Relaxed structures: Sc3NiGa2Al3

In Sc3NiGa2Al3, every Sc atom was replaced by Zr or Lu. Each began in the structure of Sc3NiGa2Al3, and the atoms and the lattice relaxed within its symmetry.

Sc3NiGa2Al3 (P-62m), relaxed in PBEsol (VASP):
{"group": "P-62m", "cell": {"a": 6.593, "c": 4.001}, "sites": [["Al", "3g", 0, 0.7643, 0.5], ["Ga", "2d", "1/3", "2/3", 0.5], ["Ni", "1a", 0, 0, 0], ["Sc", "3f", 0, 0.4108, 0]]}

Zr3NiGa2Al3 (P-62m), relaxed in PBEsol (VASP):
{"group": "P-62m", "cell": {"a": 6.638, "c": 3.928}, "sites": [["Al", "3g", 0, 0.762, 0.5], ["Ga", "2d", "1/3", "2/3", 0.5], ["Ni", "1a", 0, 0, 0], ["Zr", "3f", 0, 0.4029, 0]]}

Lu3NiGa2Al3 (P-62m), relaxed in PBEsol (VASP):
{"group": "P-62m", "cell": {"a": 6.723, "c": 4.131}, "sites": [["Al", "3g", 0, 0.7667, 0.5], ["Ga", "2d", "1/3", "2/3", 0.5], ["Lu", "3f", 0, 0.4102, 0], ["Ni", "1a", 0, 0, 0]]}

Lu3NiGa2Al3 (P-62m), held on the lattice of Sc3NiGa2Al3, relaxed in r2SCAN (VASP):
{"group": "P-62m", "cell": {"a": 6.619, "c": 4.038}, "sites": [["Al", "3g", 0, 0.767, 0.5], ["Ga", "2d", "1/3", "2/3", 0.5], ["Lu", "3f", 0, 0.4114, 0], ["Ni", "1a", 0, 0, 0]]}

Lu3NiGa2Al3 (P-62m), held on the lattice of Sc3NiGa2Al3, relaxed in PBEsol (VASP):
{"group": "P-62m", "cell": {"a": 6.593, "c": 4.001}, "sites": [["Al", "3g", 0, 0.7661, 0.5], ["Ga", "2d", "1/3", "2/3", 0.5], ["Lu", "3f", 0, 0.4111, 0], ["Ni", "1a", 0, 0, 0]]}
